Relaxed structures from a DFT study of interstitial H in amorphous In-Ga oxide (In:Ga = 2:1)

They can include metastable forms and reference structures, such as a clean host or a free molecule. Learned potentials proposed many of the starting structures, and made any amorphous part.

A periodic cell (Ga24HIn48O108, charge -1), relaxed in HSE06:
181
Lattice="13.2038 0 0 0 13.2038 0 0 0 13.2038" pbc="T T T"
O 11.99 0.393 0.072
In 2.343 1.481 0.136
In 4.071 5.578 0.098
O 0.099 5.752 0.083
In 7.591 5.499 0.234
In 7.192 9.127 0.23
In 5.417 2.49 0.408
O 8.818 0.683 0.509
O 10.163 5.669 0.598
Ga 4.676 10.896 0.628
O 5.75 4.455 0.777
In 10.22 7.697 0.818
O 2.9 10.363 0.786
Ga 12.197 2.044 0.869
In 12.413 10.181 0.898
O 8.377 3.685 1.037
In 10.394 12.634 1.138
O 12.124 8.205 1.219
Ga 1.888 11.85 1.228
O 3.479 2.706 1.374
Ga 2.885 8.585 1.367
O 6.12 0.961 1.65
In 0.073 6.592 1.927
O 6.759 6.559 1.947
O 2.587 0.148 2.077
In 10.03 4.288 2.21
O 3.809 5.376 2.184
O 7.227 9.427 2.322
O 11.03 10.944 2.315
O 0.59 11.104 2.27
O 11.812 3.029 2.439
O 1.426 8.133 2.443
O 5.02 11.241 2.417
O 11.702 0.527 2.542
In 7.959 1.077 2.695
Ga 2.802 3.789 2.729
Ga 5.68 5.268 2.74
O 9.555 8.306 2.724
O 8.792 12.408 2.66
O 4.063 8.391 2.755
O 11.728 5.603 2.953
In 9.054 10.396 2.969
In 4.734 13.187 2.964
O 1.43 5.237 3.076
Ga 7.935 7.438 3.067
O 1.406 2.587 3.334
O 9.385 2.36 3.424
O 8.89 5.786 3.487
O 6.733 3.996 3.622
Ga 1.961 0.904 3.743
In 5.508 9.579 3.749
In 12.347 12.089 3.671
In 3.064 6.727 3.799
Ga 11.026 1.639 3.885
In 13.05 4.002 3.884
In 1.022 9.499 4.025
O 3.856 3.279 4.22
O 6.301 0.713 4.275
O 5.011 6.118 4.277
O 3.494 0.321 4.612
In 10.752 6.438 4.625
O 7.081 8.106 4.608
O 12.62 10.448 4.843
O 0.768 13.176 4.781
In 5.74 2.675 4.879
Ga 8.126 4.584 4.878
O 12.289 7.882 4.936
O 9.695 10.381 4.973
O 2.594 10.494 4.994
O 6.674 10.995 5.017
O 11.179 0.012 5.077
O 12.077 2.486 5.211
O 1.963 8.002 5.155
O 9.887 4.695 5.472
O 12.583 5.195 5.534
Ga 11.246 9.302 5.561
O 2.506 5.555 5.716
Ga 5.782 6.959 5.695
O 4.824 8.628 5.657
Ga 6.803 12.72 5.668
In 7.944 9.515 5.929
O 8.419 0.353 5.978
O 7.524 3.068 5.954
In 2.767 3.355 6.006
O 9.79 7.88 6.009
O 7.3 5.806 6.129
In 0.599 6.74 6.128
H 3.309 5.833 6.22
In 2.456 12.211 6.159
Ga 3.172 9.132 6.332
In 9.96 12.163 6.385
In 12.686 0.709 6.471
O 4.836 2.834 6.819
In 11.237 3.867 6.783
O 4.811 5.962 7.036
Ga 8.367 1.883 7.172
O 11.217 10.208 7.197
O 5.916 13.074 7.284
O 8.478 11.058 7.359
O 2.999 0.605 7.47
In 8.801 6.674 7.484
O 3.271 10.658 7.472
O 0.727 12.331 7.474
O 10.137 2.277 7.596
Ga 4.688 1.19 7.737
In 6.172 4.493 7.721
O 2.644 7.961 7.777
O 7.652 8.505 7.761
O 11.275 12.917 7.906
O 0.348 1.849 7.976
Ga 1.061 3.57 7.999
O 13.162 7.294 7.98
O 12.699 4.458 8.158
O 10.121 5.161 8.201
In 9.692 9.624 8.528
O 7.449 3.064 8.553
In 12.532 11.229 8.588
O 8.305 0.584 8.711
In 3.721 6.338 8.769
O 2.445 4.437 8.89
O 7.456 5.778 8.892
In 7.224 11.955 8.857
In 1.514 0.44 9.043
O 10.081 7.693 9.147
Ga 1.265 8.078 9.064
O 5.725 10.464 9.116
In 11.803 6.103 9.169
Ga 3.897 10.693 9.156
In 10.374 1.099 9.347
Ga 6.74 8.879 9.379
O 4.896 1.703 9.532
O 0.632 9.745 9.57
O 5.046 4.84 9.695
O 5.239 7.695 9.67
In 8.864 4.435 9.78
O 8.252 10.336 9.932
O 11.127 10.356 9.945
O 3.104 12.324 9.94
In 7.112 1.737 10.107
O 2.428 7.128 10.295
O 1.81 2.024 10.443
In 3.559 3.373 10.374
O 0.13 12.358 10.39
Ga 6.372 6.152 10.521
O 12.074 1.528 10.599
O 9.172 2.533 10.609
O 12.953 7.153 10.614
O 7.584 7.794 10.672
O 3.28 9.89 10.702
O 6.556 12.909 10.676
O 10.289 5.747 10.901
Ga 9.369 7.426 10.921
O 10.168 12.876 10.91
O 13.007 4.393 10.959
In 4.512 0.119 11.065
In 12.305 9.041 11.077
Ga 0.2 2.624 11.181
In 1.63 11.09 11.241
O 7.563 4.937 11.434
In 9.617 10.885 11.445
In 4.12 8.186 11.498
Ga 11.926 13.066 11.521
In 1.253 5.891 11.565
O 2.862 4.595 11.965
O 10.389 8.615 11.959
O 4.022 1.86 12.099
O 5.417 6.618 12.119
O 6.905 1.854 12.216
In 11.561 4.964 12.424
O 0.429 9.883 12.438
In 8.999 2.498 12.679
O 11.145 11.262 12.809
O 1.899 12.647 12.778
In 7.134 12.904 12.832
O 5.266 9.427 12.938
O 8.075 11.002 12.932
O 5.061 12.428 12.931
O 0.553 2.434 13.07
O 10.983 3.068 13.078
O 2.927 7.427 13.156
O 8.337 7.499 13.153

A periodic cell (Ga24In48O108), relaxed in r2SCAN:
180
Lattice="13.2038 0 0 0 13.2038 0 0 0 13.2038" pbc="T T T"
O 12.074 0.393 0.047
O 11.022 3.052 0.018
In 4.09 5.547 0.026
In 7.215 9.106 0.124
In 2.404 1.496 0.176
O 0.122 5.691 0.166
In 7.678 5.449 0.282
In 5.486 2.482 0.399
O 8.877 0.655 0.508
O 10.107 5.627 0.612
Ga 4.686 10.881 0.573
O 2.9 10.374 0.704
O 5.774 4.46 0.751
In 10.26 7.671 0.852
In 12.454 10.169 0.879
Ga 12.293 2.006 0.959
O 8.372 3.579 1.076
In 10.457 12.617 1.112
O 12.172 8.187 1.241
Ga 1.886 11.861 1.187
Ga 2.864 8.616 1.276
O 3.599 2.633 1.493
O 6.213 0.901 1.58
O 6.723 6.532 1.95
In 0.075 6.557 1.994
O 2.623 0.131 2.059
O 3.77 5.344 2.103
In 10.097 4.208 2.203
O 0.614 11.101 2.242
O 7.313 9.352 2.264
O 11.071 10.92 2.312
O 5.076 11.201 2.357
O 11.771 0.557 2.496
O 11.935 3.042 2.539
O 1.484 8.1 2.455
O 4.135 8.401 2.603
In 8.04 1.1 2.673
Ga 5.641 5.22 2.695
O 8.854 12.412 2.67
Ga 2.824 3.765 2.79
O 9.627 8.21 2.832
O 11.692 5.618 2.942
In 9.095 10.382 2.941
In 4.779 13.163 2.873
Ga 7.926 7.428 3.017
O 1.463 5.263 3.204
O 1.435 2.569 3.307
O 9.451 2.399 3.467
O 8.852 5.696 3.457
O 6.673 3.959 3.603
In 3.063 6.821 3.591
In 12.432 12.099 3.635
In 5.559 9.565 3.684
Ga 2.05 0.92 3.752
Ga 11.11 1.667 3.876
In 13.149 4.015 4.085
In 0.884 9.28 4.147
O 6.351 0.672 4.212
O 3.85 3.392 4.344
O 4.874 6.029 4.268
In 10.648 6.531 4.53
O 3.583 0.268 4.575
O 7.059 8.066 4.571
O 0.84 13.18 4.766
In 5.734 2.574 4.852
Ga 8.042 4.596 4.863
O 12.368 7.959 4.871
O 9.712 10.409 4.949
O 12.631 10.516 4.899
O 11.232 0.035 5.028
O 2.473 10.312 5.034
O 6.694 10.956 4.973
O 2.001 7.666 5.206
O 12.071 2.542 5.273
O 12.194 5.311 5.516
Ga 11.255 9.352 5.549
Ga 5.711 6.942 5.616
O 4.798 8.584 5.618
Ga 6.845 12.684 5.622
O 9.607 5.022 5.787
O 8.45 0.349 5.924
O 7.527 3.046 5.922
In 7.974 9.483 5.911
O 9.825 7.951 5.995
O 1.414 4.539 6.095
O 7.132 5.805 6.127
In 2.46 12.159 6.11
In 3.429 4.24 6.21
In 0.46 6.599 6.164
Ga 3.162 9.069 6.348
In 12.719 0.738 6.439
In 10 12.173 6.356
In 11.109 3.948 6.805
O 4.936 2.847 6.851
O 4.654 5.8 6.936
Ga 8.375 1.856 7.142
O 11.229 10.239 7.193
O 5.971 13.087 7.239
O 8.49 11.057 7.324
O 3.055 0.562 7.411
In 8.854 6.585 7.398
O 3.329 10.652 7.418
O 10.144 2.266 7.543
O 0.754 12.364 7.459
Ga 4.712 1.166 7.71
O 0.602 1.957 7.718
In 6.261 4.485 7.744
Ga 1.001 3.737 7.819
O 2.655 7.972 7.804
O 7.723 8.464 7.757
O 11.319 12.966 7.884
O 13.151 7.279 8.014
O 12.623 4.458 8.219
O 10.132 5.153 8.338
O 2.671 4.254 8.472
In 9.709 9.6 8.508
O 7.518 3.056 8.561
In 12.555 11.261 8.574
O 8.344 0.572 8.687
In 3.763 6.378 8.752
In 7.242 11.95 8.828
O 7.482 5.806 8.896
In 1.569 0.51 8.971
Ga 1.253 8.08 9.084
O 5.749 10.45 9.073
Ga 3.923 10.711 9.113
O 10.127 7.693 9.198
In 10.405 1.129 9.328
In 11.811 6.104 9.278
Ga 6.793 8.887 9.361
O 4.924 1.696 9.505
O 5.283 7.688 9.608
O 0.642 9.767 9.553
O 5.065 4.857 9.665
In 8.876 4.447 9.853
O 8.264 10.33 9.917
O 11.128 10.397 9.929
O 3.124 12.336 9.898
In 7.152 1.711 10.1
In 3.595 3.357 10.295
O 2.444 7.081 10.261
O 0.164 12.403 10.348
O 1.846 2.073 10.396
O 12.145 1.59 10.55
Ga 6.401 6.176 10.526
O 9.232 2.529 10.619
O 3.283 9.883 10.64
O 13.007 7.211 10.662
O 7.589 7.829 10.727
O 6.572 12.89 10.667
O 10.216 12.931 10.919
O 13.042 4.45 10.986
O 10.307 5.766 10.993
Ga 9.391 7.45 10.957
In 4.519 0.126 11.058
In 12.3 9.098 11.081
Ga 0.264 2.677 11.191
In 1.656 11.121 11.206
In 4.12 8.195 11.446
In 9.632 10.932 11.425
O 7.546 4.936 11.457
Ga 11.994 13.126 11.487
In 1.273 5.983 11.673
O 2.862 4.586 11.877
O 10.401 8.641 12.002
O 4.055 1.895 12.095
O 5.405 6.648 12.085
O 6.959 1.843 12.201
O 0.493 9.875 12.428
In 11.584 4.931 12.482
In 9.065 2.452 12.683
O 1.934 12.677 12.741
O 11.187 11.248 12.785
O 5.272 9.42 12.872
O 8.092 11.004 12.924
O 5.043 12.446 12.929
In 7.14 12.905 12.861
O 0.611 2.462 13.089
O 2.863 7.399 13.094
O 8.372 7.468 13.191
